Relaxed surfaces of Cs2K2Mg3F10 (I4/mmm)

Miller indices refer to the conventional cell with roughly a = 4.1 Å, c = 30.9 Å. A slab's termination, or an adsorbate's site, needn't be the most stable one. Unless it was free, the lattice is the bulk crystal's, which may come from another functional.

A (001) slab (2 Cs, 10 F, 2 K and 3 Mg atoms), relaxed in r2SCAN:
17
Lattice="4.0597 0 0 0 4.0597 0 0 0 28.8183" pbc="T T F"
Cs 0 0 8.187
F 2.03 2.03 8.485
F 2.03 0 10.479
F 0 2.03 10.479
Mg 2.03 2.03 10.467
K 0 0 12.442
F 2.03 2.03 12.439
F 2.03 0 14.409
F 0 2.03 14.409
Mg 2.03 2.03 14.409
K 0 0 16.377
F 2.03 2.03 16.379
F 2.03 0 18.339
F 0 2.03 18.339
Mg 2.03 2.03 18.351
F 2.03 2.03 20.333
Cs 0 0 20.631

A (100) slab (12 Cs, 60 F, 12 K and 18 Mg atoms), relaxed in r2SCAN:
102
Lattice="4.0597 0 0 0 30.852 0 0 0 26.5291" pbc="T T F"
Cs 2.03 6.068 7.841
Cs 2.03 24.784 7.841
F 0 0 8.147
F 0 3.897 8.058
F 2.03 9.668 8.14
F 2.03 21.184 8.14
F 0 26.955 8.058
K 2.03 1.942 8.232
K 2.03 28.91 8.232
F 2.03 13.507 8.329
F 2.03 17.345 8.329
F 0 11.604 8.403
F 0 19.248 8.403
Mg 2.03 11.567 8.458
F 0 15.426 8.51
Mg 2.03 19.285 8.458
Mg 2.03 15.426 8.553
F 0 6 9.91
F 0 24.852 9.91
Mg 0 0 10.116
F 2.03 0 10.124
F 0 2 10.124
Mg 0 3.994 10.055
F 2.03 3.983 10.051
Cs 0 9.213 10.125
Cs 0 21.639 10.125
Mg 0 26.858 10.055
F 2.03 26.869 10.051
F 0 28.852 10.124
F 2.03 11.524 10.423
K 0 13.45 10.41
K 0 17.402 10.41
F 2.03 19.328 10.423
F 2.03 15.426 10.496
F 0 0 12.086
K 2.03 2.016 12.127
F 0 4.038 12.069
Cs 2.03 6.286 12.113
Cs 2.03 24.566 12.113
F 0 26.814 12.069
K 2.03 28.835 12.127
F 2.03 9.44 12.346
F 2.03 21.412 12.346
Mg 2.03 11.428 12.421
F 0 11.456 12.437
F 0 19.396 12.437
Mg 2.03 19.424 12.421
F 2.03 13.427 12.476
F 0 15.426 12.464
Mg 2.03 15.426 12.469
F 2.03 17.425 12.476
Mg 0 0 14.06
F 2.03 0 14.065
F 0 1.999 14.053
Mg 0 3.998 14.108
F 2.03 3.97 14.092
Mg 0 26.854 14.108
F 2.03 26.882 14.092
F 0 28.853 14.053
F 0 5.986 14.183
F 0 24.866 14.183
Cs 0 9.14 14.417
K 0 13.409 14.403
F 2.03 15.426 14.443
K 0 17.442 14.403
Cs 0 21.712 14.417
F 2.03 11.388 14.46
F 2.03 19.464 14.46
F 0 0 16.034
K 2.03 1.976 16.119
F 0 3.902 16.106
F 0 26.95 16.106
K 2.03 28.876 16.119
Cs 2.03 6.213 16.404
F 2.03 13.426 16.405
F 0 15.426 16.405
Mg 2.03 15.426 16.414
F 2.03 17.426 16.405
Cs 2.03 24.639 16.404
F 0 11.443 16.478
Mg 2.03 11.432 16.474
F 0 19.409 16.478
Mg 2.03 19.42 16.474
F 2.03 9.426 16.62
F 2.03 21.426 16.62
Mg 0 0 17.977
F 2.03 0 18.019
F 2.03 3.822 18.126
Mg 0 3.859 18.071
Mg 0 26.993 18.071
F 2.03 27.03 18.126
F 0 1.919 18.2
F 0 28.933 18.2
K 0 13.484 18.297
K 0 17.368 18.297
F 0 5.758 18.389
F 2.03 15.426 18.382
F 0 25.094 18.389
F 2.03 11.529 18.471
F 2.03 19.323 18.471
Cs 0 9.358 18.689
Cs 0 21.494 18.689

A (110) slab (8 Cs, 40 F, 8 K and 12 Mg atoms), relaxed in r2SCAN:
68
Lattice="5.7412 0 0 -2.8706 15.426 0 0 0 27.8624" pbc="T T F"
F 1.509 3.863 8.447
F -1.362 11.563 8.447
F 4.154 0 8.575
Cs 2.807 6.186 9.208
Cs -0.064 9.24 9.208
F -0.111 5.839 9.544
F 2.76 9.587 9.544
K 2.852 1.966 9.575
K -0.018 13.46 9.575
F -0.002 1.953 9.747
F 2.868 13.473 9.747
Mg 5.533 0 9.848
Mg 0.171 3.916 9.783
Mg 3.042 11.51 9.783
F 1.493 0 10.939
F 4.261 3.904 10.93
F 1.391 11.522 10.93
F 1.415 3.963 11.241
F -1.455 11.463 11.241
F 4.351 0 11.347
F 2.927 5.989 12.389
F 0.057 9.437 12.389
Mg 2.806 0 12.535
F 2.857 1.999 12.538
Mg 2.931 4.003 12.494
Cs 0.042 6.302 12.453
Cs 2.913 9.124 12.453
Mg 0.061 11.423 12.494
F -0.013 13.427 12.538
K -0.007 2.02 12.564
K 2.864 13.406 12.564
F 1.28 0 13.799
F 4.417 4.016 13.843
F 1.546 11.41 13.843
F 1.546 4.016 14.019
F -1.324 11.41 14.019
F 4.15 0 14.064
Mg 5.677 0 15.328
F -0.013 1.999 15.324
K 2.864 2.02 15.299
K -0.007 13.406 15.299
F 2.857 13.427 15.324
Mg 0.061 4.003 15.368
Cs 2.913 6.302 15.409
Cs 0.042 9.124 15.409
Mg 2.931 11.423 15.368
F 0.057 5.989 15.473
F 2.927 9.437 15.473
F 1.481 0 16.515
F 4.286 3.963 16.621
F 1.415 11.463 16.621
F 4.363 0 16.923
F 1.391 3.904 16.933
F -1.48 11.522 16.933
Mg 2.662 0 18.014
F 2.868 1.953 18.115
Mg 3.042 3.916 18.08
Mg 0.171 11.51 18.08
F -0.002 13.473 18.115
K -0.018 1.966 18.288
F 2.76 5.839 18.319
F -0.111 9.587 18.319
K 2.852 13.46 18.288
Cs -0.064 6.186 18.655
Cs 2.807 9.24 18.655
F 1.283 0 19.288
F 4.379 3.863 19.415
F 1.509 11.563 19.415

A (101) slab (12 Cs, 60 F, 12 K and 18 Mg atoms), relaxed in r2SCAN with the first 36 atoms held:
102
Lattice="8.1193 0 0 -2.0298 15.559 0 0 0 28.4549" pbc="T T F"
Cs 0 8.599 12.215
Cs 4.06 8.599 12.215
F 2.03 10.868 12.514
F 6.089 10.868 12.514
K 0 12.813 12.77
K 4.06 12.813 12.77
F 2.03 14.765 13.026
F 6.089 14.765 13.026
K 2.03 1.157 13.283
K 6.089 1.157 13.283
F 0 3.102 13.539
F 4.06 3.102 13.539
Cs 2.03 5.372 13.838
Cs 6.089 5.372 13.838
F 2.03 8.62 14.265
F 6.089 8.62 14.265
F 0 10.604 14.526
Mg 2.03 10.594 14.525
F 4.06 10.604 14.526
Mg 6.089 10.594 14.525
F 2.03 12.547 14.782
F 6.089 12.547 14.782
F 0 14.5 15.039
Mg 2.03 14.5 15.039
F 4.06 14.5 15.039
Mg 6.089 14.5 15.039
F 0 0.894 15.296
F 4.06 0.894 15.296
Mg 0 2.847 15.553
F 2.03 2.837 15.551
Mg 4.06 2.847 15.553
F 6.089 2.837 15.551
F 0 4.821 15.813
F 4.06 4.821 15.813
Cs 0 8.069 16.24
Cs 4.06 8.069 16.24
Cs 0 9.638 8.004
F 1.934 11.572 8.567
F 6.185 11.573 8.567
K 4.06 13.217 8.903
K 0 13.37 8.974
F 2.022 15.312 9.107
F 6.097 15.312 9.107
K 2.03 1.593 9.438
K 6.09 1.578 9.428
F 0.001 3.591 9.533
F 4.058 3.588 9.537
Cs 2.039 5.728 9.639
Cs 6.08 5.724 9.637
F 1.945 9.085 10.137
F 6.175 9.085 10.137
Mg 2.052 11.069 10.473
Mg 6.067 11.069 10.473
F 0 11.115 10.553
F 4.06 11.109 10.56
F 2.041 13.06 10.839
F 6.078 13.06 10.839
F 0 15.038 11.084
Mg 2.038 15.009 11.054
F 4.06 15.035 11.07
Mg 6.082 15.01 11.054
F -0.002 1.429 11.322
F 4.062 1.427 11.324
Mg -0.001 3.385 11.528
F 2.03 3.395 11.527
Mg 4.06 3.382 11.532
F 6.089 3.396 11.525
F 0 5.391 11.664
F 4.06 5.39 11.669
F 2.049 10.332 16.508
F 6.07 10.331 16.508
K 0.001 12.303 16.778
K 4.058 12.299 16.783
F 2.031 14.219 16.993
F 6.088 14.218 16.995
K 2.035 0.63 17.308
K 6.084 0.629 17.309
F 0 2.516 17.524
F 4.06 2.548 17.523
Cs 1.967 4.811 18.088
Cs 6.152 4.812 18.088
Mg 2.021 10.142 18.439
Mg 6.098 10.138 18.438
F 0 10.103 18.479
F 2.118 8.216 18.601
F 6.001 8.213 18.6
F 4.06 10.124 18.601
F 2.018 12.029 18.855
F 6.102 12.022 18.858
Mg 2.029 13.981 18.915
Mg 6.091 13.969 18.915
F 4.059 13.939 18.972
F 0.001 13.951 18.97
F 4.062 0.302 19.346
F -0.003 0.279 19.373
Mg 0 2.215 19.471
F 2.044 2.19 19.512
F 6.075 2.192 19.512
Mg 4.06 2.261 19.456
F 0.001 4.031 19.977
F 4.059 4.14 19.957
Cs 4.059 7.185 20.459

A (112) slab (8 Cs, 40 F, 8 K and 12 Mg atoms), relaxed in r2SCAN with the first 28 atoms held:
68
Lattice="5.7412 0 0 0 15.6908 0 0 0 29.1066" pbc="T T F"
Mg 2.871 10.242 12.421
F 1.435 2.551 12.45
F 4.306 2.551 12.45
K 0 12.18 12.782
F 2.871 12.179 12.782
Mg 2.871 14.115 13.142
K 0 0.36 13.502
F 2.871 0.361 13.503
F 1.435 9.989 13.834
F 4.306 9.989 13.834
Mg 2.871 2.298 13.863
F 2.871 4.255 14.227
Cs 0 4.539 14.28
F 1.435 13.853 14.553
F 4.306 13.853 14.553
Cs 2.871 7.476 14.827
F 0 7.759 14.879
Mg 0 9.717 15.244
F 1.435 2.025 15.272
F 4.306 2.025 15.272
F 0 11.654 15.604
K 2.871 11.655 15.604
Mg 0 13.59 15.964
F 0 15.526 16.325
K 2.871 15.525 16.324
Mg 0 1.772 16.685
F 1.435 9.464 16.656
F 4.306 9.464 16.656
F 1.535 11.165 8.431
Cs 2.789 8.748 8.702
F 5.598 9.054 9.117
F 4.217 14.902 9.223
Mg 0.176 10.846 9.724
F 4.338 3.016 9.789
K 2.901 12.775 9.894
F 0.011 12.766 10.035
Mg 5.603 14.659 10.464
K 2.967 0.944 10.577
F 0.25 0.898 10.656
F 4.28 10.632 10.918
Mg 5.66 2.788 11.125
F 1.424 10.51 11.133
Cs 3.019 5.067 11.164
F 0.213 4.706 11.29
F 1.496 14.395 11.63
Cs 0.016 7.974 11.862
F 2.904 8.299 11.945
F 4.36 14.417 11.903
F 5.737 3.712 17.167
Cs 2.874 4.033 17.245
F 1.478 13.399 17.219
F 4.344 13.235 17.471
F 2.677 7.309 17.826
Cs 5.613 6.949 17.942
F 1.478 1.452 17.975
Mg 2.985 9.222 17.985
F 4.359 1.409 18.166
F 2.809 11.127 18.378
K 5.701 11.085 18.528
Mg 2.692 13.064 18.654
K 0.052 14.949 19.207
F 3.088 14.919 19.157
F 4.306 9.002 19.331
Mg 2.762 1.16 19.382
F 1.29 12.828 19.881
F 3.065 2.96 19.981
Cs 0.135 3.263 20.409
F 1.402 0.855 20.669

A (101) slab (12 Cs, 60 F, 12 K and 18 Mg atoms), relaxed in r2SCAN:
102
Lattice="8.1193 0 0 -2.0298 15.559 0 0 0 28.4549" pbc="T T F"
F 0 0.518 8.319
K 1.895 2.165 8.617
K 6.224 2.165 8.617
F 4.059 4.078 8.634
F 0 4.098 8.694
Cs 2.033 6.267 8.707
Cs 6.086 6.265 8.704
F 2.031 9.761 9.347
F 6.089 9.759 9.329
F 0.006 11.664 9.794
F 4.054 11.663 9.795
Mg 2.03 11.619 9.86
Mg 6.09 11.612 9.853
F 6.089 13.536 10.028
F 2.03 13.574 9.976
Mg 6.089 15.481 10.147
F 2.096 0.026 10.257
F 6.023 0.026 10.257
F 4.059 1.872 10.301
Mg 2.03 15.442 10.436
F 0 1.957 10.583
Mg 4.06 3.892 10.621
Mg 0 3.934 10.691
F 2.036 3.91 10.656
F 6.083 3.91 10.656
F 4.06 5.907 10.748
F -0.001 5.941 10.767
Cs -0.005 9.099 11.27
Cs 4.064 9.098 11.268
F 6.089 11.325 11.8
F 2.03 11.372 11.803
K -0.036 13.295 11.978
K 4.095 13.295 11.979
F 6.089 15.255 12.192
F 2.03 15.259 12.326
K 1.996 1.695 12.491
K 6.124 1.695 12.491
F 4.06 3.64 12.627
F 0 3.756 12.685
Cs 6.082 5.949 12.956
Cs 2.038 5.952 12.957
F 2.031 9.08 13.469
F 6.088 9.092 13.511
F -0.002 11.083 13.796
Mg 2.03 11.052 13.768
F 4.061 11.083 13.796
Mg 6.089 11.065 13.784
F 6.09 13.048 13.992
F 2.03 13.035 14.061
F 0 15.029 14.227
F 4.06 15.029 14.227
Mg 6.09 15.037 14.166
Mg 2.03 15.022 14.289
F 0 1.465 14.393
F 4.06 1.452 14.463
Mg 0 3.448 14.687
F 2.031 3.417 14.659
Mg 4.06 3.435 14.671
F 6.088 3.417 14.659
F 4.061 5.407 14.944
F -0.001 5.42 14.986
Cs -0.008 8.548 15.498
Cs 4.068 8.55 15.499
F 2.03 10.743 15.77
F 6.089 10.859 15.828
K 0.034 12.805 15.964
K 4.026 12.805 15.964
F 6.09 14.8 16.129
F 2.03 14.804 16.263
K 2.065 1.205 16.476
K 6.054 1.205 16.476
F -0.001 3.128 16.651
F 4.06 3.174 16.655
Cs 2.034 5.4 17.184
Cs 6.085 5.402 17.187
F 2.031 8.559 17.688
F 6.089 8.593 17.707
F -0.007 10.589 17.799
Mg 2.03 10.565 17.764
F 4.066 10.59 17.799
Mg 6.09 10.608 17.834
F 2.03 12.543 17.872
Mg 6.09 14.617 18.019
F 6.09 12.627 18.154
F -0.066 14.474 18.198
F 4.126 14.474 18.198
Mg 2.03 14.577 18.308
F 4.06 0.963 18.427
F 0 0.925 18.479
Mg 0 2.881 18.595
Mg 4.06 2.887 18.602
F 2.024 2.836 18.66
F 6.096 2.836 18.66
F -0.001 4.738 19.108
F 4.06 4.741 19.126
Cs -0.003 8.233 19.748
Cs 4.063 8.234 19.751
F 2.03 10.402 19.761
F 6.09 10.422 19.821
K 0.135 12.334 19.838
K 3.925 12.335 19.838
F 2.03 13.982 20.136
